Relaxed surfaces of Er3NiGaS7 (P63)

Miller indices refer to the conventional cell with roughly a = 9.5 Å, c = 6.2 Å. A slab's termination, or an adsorbate's site, needn't be the most stable one. Unless it was free, the lattice is the bulk crystal's, which may come from another functional.

A (30-31) slab (30 Er, 10 Ga, 10 Ni and 70 S atoms, net moment 0.6 μB), relaxed in r2SCAN with the first 49 atoms held:
120
Lattice="9.4839 0 0 4.742 20.1226 0 0 0 28.9515" pbc="T T F"
Er 1.91 5.55 11.903
S 9.484 10.579 12.555
S 7.843 13.72 12.639
Ni 4.742 4.109 12.661
Ga 4.742 18.036 12.89
Er 7.574 1.71 12.991
S 11.348 13.562 12.992
S 9.707 3.434 13.141
S 9.26 6.812 13.087
S 12.362 16.806 13.236
Er 9.791 18.297 13.396
Er 2.217 1.492 13.476
S 6.337 8.798 13.58
S 6.383 16.648 13.59
S 4.876 1.987 13.813
S 3.014 8.704 13.791
S 4.742 20.082 13.804
Ni 4.742 6.904 13.911
Er 7.267 11.357 13.916
Er 4.435 14.675 13.997
S 6.47 5.22 14.082
S 4.608 11.938 14.06
Ga 9.484 14.123 14.139
S 3.147 5.126 14.293
Er 11.394 11.14 14.402
S 9.484 16.169 15.054
S 7.843 19.31 15.138
Ni 4.742 9.699 15.16
Ga 9.484 3.503 15.389
Er 7.574 7.3 15.49
S 11.348 19.152 15.491
S 9.707 9.024 15.641
S 9.26 12.402 15.586
S 7.62 2.274 15.736
Er 5.049 3.765 15.895
Er 2.217 7.082 15.976
S 1.641 2.116 16.089
S 6.337 14.389 16.079
S 9.484 5.549 16.304
S 4.876 7.577 16.313
S 12.498 14.294 16.291
Ni 4.742 12.494 16.41
Er 7.267 16.947 16.416
Er 9.177 0.142 16.496
S 6.47 10.81 16.581
S 4.608 17.528 16.559
Ga 9.484 19.713 16.639
S 3.147 10.716 16.792
Er 11.394 16.73 16.901
S 7.416 2.295 7.952
S 1.978 2.157 8.096
S 11.163 17.679 8.648
S 7.835 17.502 8.847
Er 4.501 2.908 9.007
Ni 9.562 15.915 9.021
S 4.679 0.432 9.077
Ga 9.411 2.853 9.068
S 11.141 14.332 9.138
S 8.157 14.197 9.238
Er 7.339 0.006 9.275
Er 6.77 19.926 9.536
S 9.529 4.912 9.938
Ni 9.515 18.485 10.192
S 7.55 8.049 10.272
S 4.916 17.924 10.545
S 9.383 1.125 10.612
S 1.955 7.891 10.588
S 2.763 11.152 10.618
Er 12.172 16.212 10.615
Er 9.83 12.794 10.899
Er 7.017 15.926 10.917
Ga 4.565 12.298 10.966
S 6.303 3.204 11.066
S 6.279 11.002 11.104
S 4.716 14.503 11.205
S 3.085 3.056 11.258
Ni 4.756 1.284 11.491
Er 7.45 5.762 11.464
S 4.657 6.251 11.493
Ga 9.417 8.488 11.462
Er 4.387 8.985 11.471
S 9.599 16.51 11.455
S 11.227 19.75 11.726
S 7.9 19.638 11.868
S 4.69 1.649 17.541
S 3.123 4.868 17.599
Ni 4.747 15.372 17.558
Ga 9.528 9.152 17.911
Er 7.652 12.87 18.052
S 9.321 18.023 18.129
S 6.539 4.609 18.163
S 9.674 14.703 18.2
S 7.6 7.926 18.268
Er 5.13 9.111 18.302
Er 11.55 12.753 18.382
S 10.977 7.564 18.62
S 6.409 20.036 18.551
S 12.37 20.077 18.663
Er 2.419 2.557 18.762
Er 9.003 5.665 18.804
S 4.88 12.763 18.792
Ni 4.804 18.134 18.934
S 9.498 11.125 18.973
S 6.42 16.411 19.087
Ga 4.611 5.383 19.307
S 12.705 16.392 19.281
Er 6.341 2.194 19.522
S 9.363 3.045 19.678
Ni 9.423 0.678 19.899
S 4.729 7.396 20.188
Er 7.805 18.532 20.327
Er 4.954 14.623 20.487
Ga 9.626 14.75 20.525
S 4.232 3.5 20.57
Er 11.618 18.472 20.613
S 7.543 13.675 20.744
S 5.001 0.164 20.948
S 11.686 13.646 20.908
S 4.819 18.891 21.211
S 9.591 16.837 21.45

A (0001) slab (12 Er, 4 Ga, 4 Ni and 28 S atoms), relaxed in r2SCAN with the first 18 atoms held:
48
Lattice="9.4839 0 0 -4.742 8.2133 0 0 0 28.3475" pbc="T T F"
Er 6.652 1.28 11.967
Er 2.525 1.812 11.967
Er 5.049 5.121 11.967
S -0.134 1.918 12.556
S 3.147 7.138 12.556
S -3.014 7.37 12.556
S 4.519 0.714 13.603
S 6.606 3.556 13.603
S 3.101 3.943 13.603
S 0 5.476 13.763
Ni 0 0 14.023
Ga 4.742 2.738 14.584
Er -0.307 3.093 15.029
Er 2.217 6.401 15.029
Er -1.91 6.933 15.029
S 7.756 0.844 15.618
S 1.595 1.075 15.618
S 4.876 6.295 15.618
S 0 5.476 7.873
Er -0.094 3.107 9.273
Er 2.098 6.578 9.273
Er -2.004 6.742 9.273
S 7.726 0.948 9.459
S 1.7 1.048 9.459
S 4.8 6.217 9.459
S 4.742 2.738 10.747
S 1.769 4.336 10.67
S -1.871 4.514 10.67
S 0.103 7.577 10.67
Ni 0 0 10.769
Ga 0 5.476 11.556
S 1.686 4.28 16.712
S -1.878 4.613 16.712
S 0.192 7.533 16.712
S 4.742 2.738 16.85
Ni 0 0 17.042
Ga 0 5.476 17.44
Er 6.726 1.342 18.149
Er 2.542 1.717 18.149
Er 4.958 5.153 18.149
S -0.127 1.945 18.655
S 3.121 7.131 18.655
S -2.994 7.351 18.655
Ni 0 0 19.619
S 4.627 0.64 19.805
S 6.616 3.687 19.805
S 2.982 3.886 19.805
Ga 4.742 2.738 20.344

A (12-31) slab (24 Er, 8 Ga, 8 Ni and 56 S atoms), relaxed in r2SCAN with the first 42 atoms held:
96
Lattice="11.2889 0 0 2.6591 15.2596 0 0 0 26.3551" pbc="T T F"
S 7.071 7.99 11.121
S 10.072 10.007 11.133
Er 13.743 14.991 11.165
Ga 12.043 6.878 11.383
S 1.6 4.785 11.476
Er 4.518 8.845 11.541
Ni 9.415 12.29 11.59
S 4.292 2.656 11.934
S 3.731 11.506 11.937
S 7.432 4.298 12.012
S 9.17 1.421 12.118
S 8.829 14.663 12.105
S 9.944 6.595 12.173
S 5.016 14.647 12.248
Er 10.365 3.883 12.297
Er 12.34 11.019 12.297
S 7.28 11.402 12.299
S 1.969 8.465 12.396
S 4.488 6.109 12.709
Ni 11.076 14.458 12.975
Er 6.583 1.894 13.177
Er 8.558 9.029 13.178
S 0.993 2.345 13.709
Ga 6.398 5.405 13.69
Er 3.116 4.067 13.934
S 10.393 12.326 13.889
S 13.393 14.343 13.902
S 4.921 9.12 14.244
Ga 4.075 11.214 14.151
Er 7.84 13.181 14.31
Ni 10.078 1.366 14.359
S 4.393 0.582 14.706
S 7.614 6.991 14.703
S 10.754 8.634 14.781
S 9.491 3.739 14.874
S 1.202 5.757 14.887
S 1.977 10.931 14.942
S 5.678 3.723 15.017
Er 1.714 0.095 15.066
S 7.942 0.478 15.067
Er 2.398 8.219 15.066
S 5.291 12.8 15.165
S 1.722 2.991 6.95
Er 1.497 0.739 8.054
S 8.427 8.934 8.153
S 6.877 5.812 8.424
Ga 12.704 12.453 8.508
S 9.614 0.46 8.606
Er 10.513 10.439 8.689
Er 1.073 4.474 8.908
Ni 6.19 7.951 8.946
S 3.487 13.541 9.025
S 11.642 7.077 9.077
S 6.551 15.167 9.097
Ga 8.665 2.331 9.218
S 6.508 2.165 9.324
S 5.545 10.217 9.322
S 8.603 12.365 9.253
S 9.843 4.164 9.528
S 4.128 7.067 9.496
S 12.98 10.382 9.541
Er 8.979 6.782 9.635
Er 9.705 14.771 9.612
Ni 7.738 10.112 10.137
S 1.09 1.925 10.262
Er 5.774 12.671 10.347
Er 5.396 4.872 10.389
Ga 3.135 1.017 10.952
S 11.617 13.309 10.951
S 7.886 10.53 15.403
Ni 11.745 3.671 15.943
Er 11.932 13.579 16.113
Er 9.776 6.254 16.251
S 10.967 1.375 16.549
Ga 9.789 9.827 16.502
Er 6.479 8.587 16.553
S 2.732 3.623 16.706
S 4.361 6.707 16.654
Er 8.321 2.475 16.895
Ga 4.738 0.314 16.978
Ni 2.062 5.805 17.049
S 8.136 13.429 17.051
Er 5.232 4.287 17.494
Er 2.186 10.707 17.637
S 10.977 11.462 17.558
S 2.864 13.138 17.563
S 2.611 0.154 17.698
S 7.75 4.905 17.748
S 1.645 8.069 17.67
Er 5.544 12.814 17.702
S 8.835 8.243 17.827
S 11.414 4.952 17.852
Ni 3.792 8.398 17.914
S 9.726 0.539 18.021
S 5.993 1.833 18.084
S 4.941 10.206 18.226

A (10-10) slab (12 Er, 4 Ga, 4 Ni and 28 S atoms), relaxed in r2SCAN+rVV10 with the first 22 atoms held:
48
Lattice="6.0928 0 0 0 9.4289 0 0 0 31.6112" pbc="T T F"
S 1.633 2.856 12.248
Er 3.045 0.286 12.732
Ga 2.602 4.714 13.084
S 4.835 4.714 13.084
S 0.563 0.132 13.888
Er 6.092 6.91 14.02
Er 6.092 2.805 14.517
S 3.609 7.833 14.732
S 3.609 1.727 14.961
S 1.633 4.919 15.11
Ni 2.029 -0.001 15.806
Ni 5.075 -0.001 15.806
S 4.68 4.508 16.501
S 0.562 7.701 16.65
S 0.563 1.594 16.879
Er 3.045 6.622 17.094
Er 3.045 2.518 17.591
S 3.609 9.296 17.724
S 1.789 4.714 18.527
Ga 5.649 4.713 18.528
Er 6.092 9.141 18.88
S 4.68 6.572 19.363
Ni 1.79 4.663 8.153
S 4.375 9.294 8.338
S 0.71 2.821 8.513
S 0.65 6.41 8.621
S 3.752 4.652 9.158
Er 3.058 2.01 9.329
Er 2.97 7.233 9.593
Ga 5.529 0.003 10.277
S 1.677 -0.001 10.398
Er 6.086 4.448 10.597
S 4.748 1.87 11.353
S 4.681 7.79 11.588
S 1.615 6.343 11.886
S 4.662 3.085 19.725
S 1.634 1.639 20.023
S 1.702 7.558 20.258
Er 3.039 4.979 21.015
S 4.722 9.428 21.213
Ga 2.482 9.425 21.334
Er 6.016 2.194 22.019
Er 0.011 7.417 22.281
S 0.705 4.775 22.454
S 3.695 3.017 22.99
S 3.756 6.605 23.098
S 1.328 0.133 23.273
Ni 4.837 4.763 23.458

A (12-30) slab (24 Er, 8 Ga, 8 Ni and 56 S atoms, net moment 4 μB), relaxed in r2SCAN+rVV10:
96
Lattice="6.0928 0 0 0 24.9461 0 0 0 27.7668" pbc="T T F"
S 4.269 22.882 7.569
S 3.458 6.031 7.893
S 4.966 12.758 8.09
S 1.841 15.187 8.094
S 4.476 2.225 8.231
S 4.651 18.762 8.673
Er 3.235 24.779 8.839
Ga 3.033 13.478 8.861
Er 5.579 21.156 8.872
S 3.575 8.93 9.001
Ni 2.072 7.19 9.172
Ni 4.945 6.974 9.328
Er 5.656 10.438 9.32
S 0.697 5.443 9.369
Er 3.086 4.177 9.698
Er 2.837 17.317 9.669
S 1.51 19.693 9.922
S 1.737 12.02 10.027
Er 0.163 14.196 9.995
S 1.733 1.796 10.083
Ga 5.595 1.848 10.125
S 1.416 23.184 10.331
S 0.676 8.343 10.565
S 0.435 16.727 10.811
S 3.706 14.801 10.889
S 4.695 24.837 10.94
Ga 2.417 21.339 11.153
S 3.771 6.372 11.253
S 4.652 21.336 11.319
S 4.715 11.242 11.569
S 4.802 3.276 11.688
Er 3.089 8.885 11.72
Er 0.15 5.943 11.981
Er 5.905 19.064 12.076
S 3.483 17.843 12.248
Er 3.015 1.361 12.487
Ni 1.932 16.019 12.526
Ni 5.074 16.013 12.521
S 0.605 14.058 12.715
Er 6.045 23.18 12.733
S 1.736 3.895 12.864
Er 3.07 12.996 12.9
S 1.484 20.958 13.19
S 1.901 10.667 13.371
S 0.576 0.761 13.529
Ga 5.786 10.655 13.536
S 3.523 23.787 13.741
S 1.712 7.326 13.814
S 4.758 8.711 13.952
S 0.477 17.195 14.026
Ga 2.74 5.382 14.23
S 3.622 15.275 14.238
S 4.947 5.37 14.396
S 4.53 20.025 14.577
Er 0.023 3.041 14.867
S 4.782 12.142 14.902
Er 2.999 17.803 15.033
S 3.651 1.979 15.052
Ni 2.028 0.024 15.245
Ni 4.978 0.018 15.241
Er 6.061 14.676 15.28
S 0.437 23.14 15.519
Er 2.858 21.919 15.691
Er 3.197 10.094 15.786
Er 0.042 7.152 16.047
S 1.755 12.761 16.079
S 1.669 4.795 16.198
S 1.606 19.646 16.447
S 0.724 9.665 16.514
Ga 5.464 19.644 16.613
S 1.649 16.146 16.827
S 0.66 1.236 16.877
S 3.481 24.256 16.956
S 3.723 7.694 17.201
S 4.462 17.799 17.436
Ga 2.549 14.188 17.642
S 4.784 4.016 17.74
S 4.78 14.241 17.683
Er 3.209 1.841 17.771
S 4.557 21.29 17.845
Er 0.04 11.86 18.069
Er 5.883 23.665 18.098
Er 2.61 5.599 18.447
Ni 1.899 9.063 18.439
S 3.743 10.594 18.398
Ni 5.118 8.846 18.594
S 0.529 7.106 18.766
Ga 6.08 2.558 18.906
Er 0.188 16.204 18.928
Er 2.533 19.827 18.895
S 1.605 22.221 19.093
S 1.43 13.812 19.536
S 4.887 0.849 19.672
S 1.92 3.278 19.677
S 0.411 10.006 19.873
S 1.222 18.101 20.198

A (20-21) slab (48 Er, 16 Ga, 16 Ni and 112 S atoms), relaxed in r2SCAN+rVV10 with the first 76 atoms held:
192
Lattice="15.4076 0 0 -5.7706 17.9537 0 0 0 28.8115" pbc="T T F"
Er -0.289 2.552 11.889
Er -3.174 11.529 11.889
Ga 6.597 7.072 11.996
Ga 3.712 16.049 11.996
S 12.528 8.839 12.093
S 9.643 17.816 12.093
S 8.375 5.692 12.15
S 5.489 14.668 12.15
Er -1.282 6.545 12.302
Er -4.167 15.522 12.302
S 10.374 0.118 12.446
S 7.489 9.094 12.446
Er 7.788 2.804 12.535
Er 10 7.864 12.515
Er 4.903 11.781 12.535
Er 7.114 16.841 12.515
Ga 11.891 3.822 12.561
Ga 9.006 12.799 12.561
Er 3.662 4.124 12.747
Er 0.776 13.1 12.747
Ni 2.232 0.717 12.807
Ni -0.653 9.694 12.807
S 1.408 5.62 13.164
S 4.831 6.504 13.239
Er 2.669 8.116 13.16
S -1.478 14.597 13.164
S 1.945 15.481 13.239
Er -0.216 17.093 13.16
S 4.367 1.542 13.584
S 1.482 10.519 13.584
S 13.795 4.217 13.705
S 10.91 13.194 13.705
S 10.125 3.254 13.804
S 7.24 12.231 13.804
S 7.713 0.743 14.423
S 0.901 2.104 14.388
S 4.828 9.72 14.423
S -1.984 11.08 14.388
S 12.923 0.877 14.491
Ni 12.345 8.919 14.503
S 10.038 9.853 14.491
Ni 9.459 17.896 14.503
S -0.846 7.956 14.578
S -3.732 16.933 14.578
S 6.828 4.146 14.719
S 11.176 6.729 14.681
S 3.942 13.123 14.719
S 8.291 15.706 14.681
Er 10.3 1.004 15.281
Er 7.414 9.98 15.281
Ga 1.778 5.523 15.387
Ga -1.107 14.5 15.387
S 3.556 4.143 15.542
S 7.71 7.291 15.485
S 0.67 13.12 15.542
S 4.824 16.267 15.485
Er 9.307 4.996 15.694
Er 6.422 13.973 15.694
S 2.67 7.546 15.838
S -0.215 16.522 15.838
Er 2.969 1.256 15.927
Er 5.181 6.315 15.907
Er 0.084 10.232 15.927
Er 2.295 15.292 15.907
Ga 7.073 2.273 15.953
Ga 4.187 11.25 15.953
Er 14.251 2.575 16.139
Er 11.365 11.552 16.139
Ni 9.935 8.145 16.199
Ni 7.05 17.122 16.199
S 11.996 4.071 16.556
S 0.012 4.956 16.631
Er 13.258 6.567 16.552
S 9.111 13.048 16.556
S -2.874 13.932 16.631
Er 10.373 15.544 16.552
S 2.328 3.829 7.584
S -0.557 12.806 7.584
S 7.098 4.12 7.748
S 4.213 13.097 7.748
S 11.338 2.701 7.763
S 8.452 11.678 7.763
S 8.269 0.873 7.936
S 1.24 7.442 7.896
S 5.384 9.85 7.936
S -1.646 16.419 7.896
Ni 9.139 3.088 7.995
Ni 6.253 12.065 7.995
S -2.161 7.074 8.556
S -5.046 16.051 8.556
S 4.857 1.524 8.718
S 1.971 10.501 8.718
Er 4.6 4.177 8.764
Er 1.715 13.154 8.764
Ga 1.466 5.415 8.895
Ga -1.419 14.392 8.895
S -0.065 1.564 8.985
Er 3.561 8.26 9.013
S -2.95 10.541 8.985
Er 0.676 17.237 9.013
Er 2.44 0.365 9.054
Ga 11.714 8.521 9.109
Er -0.445 9.342 9.054
Ga 8.829 17.498 9.109
Er 12.706 4.357 9.252
Er 9.821 13.334 9.252
Ni 7.035 2.304 9.417
Ni 4.15 11.281 9.417
Er 8.365 5.56 9.538
Er 5.48 14.537 9.538
Er 10.427 0.853 9.595
S 9.614 7.975 9.611
Er 7.542 9.83 9.595
S 6.729 16.952 9.611
S 6.258 7.185 9.696
S 3.372 16.162 9.696
S 9.16 3.104 10.304
S -0.31 4.795 10.32
S 3.212 5.895 10.333
S 6.274 12.081 10.304
S -3.195 13.772 10.32
S 0.326 14.871 10.333
S 12.57 2.275 11.035
S 9.685 11.252 11.035
Ni 4.615 1.512 11.143
S 2.354 2.418 11.105
S 5.742 3.686 11.11
Ni 1.73 10.488 11.143
S -0.531 11.394 11.105
S 2.857 12.663 11.11
S 6.831 0.565 11.25
S 11.627 5.679 11.296
S 0.547 8.296 11.289
S 3.946 9.541 11.25
S 8.742 14.656 11.296
S -2.338 17.273 11.289
S 15.044 0.038 16.895
S 12.159 9.015 16.895
S 5.318 1.681 17.209
S 8.899 2.778 17.189
S 2.433 10.658 17.209
S 6.014 11.755 17.189
S 5.276 8.373 17.637
S 2.39 17.35 17.637
S 11.507 0.617 17.771
S -0.027 8.153 17.833
S 8.622 9.594 17.771
S -2.913 17.13 17.833
Ni 7.609 7.463 17.89
Ni 4.723 16.439 17.89
S 9.879 6.48 17.983
S 6.994 15.457 17.983
S 6.197 5.185 18.06
S 3.311 14.162 18.06
S 2.015 2.546 18.217
S -0.87 11.523 18.217
Er 2.63 8.369 18.712
Er -0.255 17.346 18.712
Ga 12.25 3.971 18.849
Ga 9.364 12.948 18.849
S 14.099 2.592 18.956
S 11.213 11.568 18.956
Er 0.48 4.644 19.098
Er 10.927 8.887 19.132
Er -2.405 13.621 19.098
Er 8.042 17.864 19.132
Er 4.575 3.27 19.207
S 13.406 5.884 19.225
Er 1.69 12.247 19.207
S 10.521 14.861 19.225
S 3.019 5.678 19.333
S 0.134 14.654 19.333
Ni 5.276 6.81 19.448
Ni 2.391 15.787 19.448
Ga 2.129 0.576 19.527
Er 9.046 1.124 19.497
Ga -0.756 9.553 19.527
Er 6.16 10.1 19.497
Er 8.348 4.837 19.556
Er 5.463 13.814 19.556
S 10.536 3.379 20.191
S 7.341 7.341 20.217
S 7.65 12.356 20.191
S 4.456 16.318 20.217
S 7.045 2.787 20.345
S 4.16 11.764 20.345
S 4.141 0.969 20.501
S 1.255 9.945 20.501
S 4.459 8.423 20.694
S 1.573 17.4 20.694
S 0.354 0.114 20.754
S -2.531 9.091 20.754

A (10-10) slab (24 Er, 8 Ga, 8 Ni and 56 S atoms), relaxed in r2SCAN+rVV10 with the first 54 atoms held:
96
Lattice="6.0928 0 0 0 9.4289 0 0 0 47.9427" pbc="T T F"
S 3.609 1.727 14.961
S 1.633 4.919 15.11
Ni 2.029 -0.001 15.806
Ni 5.075 -0.001 15.806
S 4.68 4.508 16.501
S 0.562 7.701 16.65
S 0.563 1.594 16.879
Er 3.045 6.622 17.094
Er 3.045 2.518 17.591
S 3.609 9.296 17.724
S 1.789 4.714 18.527
Ga 5.649 4.713 18.528
Er 6.092 9.141 18.88
S 4.68 6.572 19.363
S 4.68 3.061 19.719
S 1.633 1.652 20.058
S 1.633 7.57 20.414
Er 3.045 5 20.897
Ga 2.602 -0.001 21.249
S 4.835 9.428 21.25
S 0.563 4.846 22.053
Er 6.092 2.195 22.186
Er 6.092 7.519 22.683
S 3.609 3.118 22.898
S 3.609 6.441 23.127
S 1.633 0.205 23.276
Ni 2.029 4.713 23.971
Ni 5.075 4.713 23.971
S 4.68 9.222 24.666
S 0.562 2.986 24.816
S 0.563 6.308 25.045
Er 3.045 1.907 25.26
Er 3.045 7.232 25.757
S 3.609 4.581 25.889
S 1.789 9.428 26.693
Ga 5.649 9.428 26.693
Er 6.092 4.426 27.045
S 4.68 1.857 27.529
S 4.68 7.775 27.885
S 1.633 6.366 28.224
S 1.633 2.855 28.58
Er 3.045 0.285 29.063
Ga 2.602 4.713 29.415
S 4.835 4.713 29.415
S 0.563 0.131 30.219
Er 6.092 6.909 30.351
Er 6.092 2.804 30.849
S 3.609 7.833 31.063
S 3.609 1.726 31.293
S 1.633 4.919 31.442
Ni 2.029 9.427 32.137
Ni 5.075 9.427 32.137
S 4.68 4.507 32.832
S 0.562 7.7 32.982
Ni 1.837 4.723 8.144
S 4.371 9.424 8.419
S 0.737 2.898 8.53
S 0.7 6.486 8.601
S 3.778 4.727 9.193
Er 3.036 2.118 9.506
Er 3.001 7.314 9.604
Ga 5.537 0.063 10.345
S 1.681 0.036 10.444
Er 0.04 4.576 10.562
S 4.786 1.885 11.488
S 4.713 7.802 11.609
S 1.664 6.419 11.924
S 1.702 2.945 12.14
Er 3.027 0.24 12.791
S 4.879 4.762 13.026
Ga 2.648 4.757 13.097
S 0.58 0.144 13.916
Er 0.013 6.921 14.04
Er 6.078 2.8 14.439
S 3.617 7.82 14.749
S 0.571 1.607 33.194
Er 3.032 6.626 33.504
Er 3.059 2.505 33.903
S 3.627 9.283 34.027
Ga 5.694 4.67 34.846
S 1.832 4.665 34.917
Er 6.073 9.187 35.152
S 4.749 6.482 35.803
S 4.71 3.007 36.019
S 1.667 1.624 36.334
S 1.739 7.542 36.455
Er 3.086 4.85 37.38
S 4.727 9.391 37.498
Ga 2.49 9.364 37.598
Er 6.048 2.113 38.338
Er 6.082 7.309 38.436
S 0.732 4.7 38.75
S 3.747 2.94 39.341
S 3.784 6.528 39.413
S 1.324 0.002 39.524
Ni 4.884 4.704 39.799
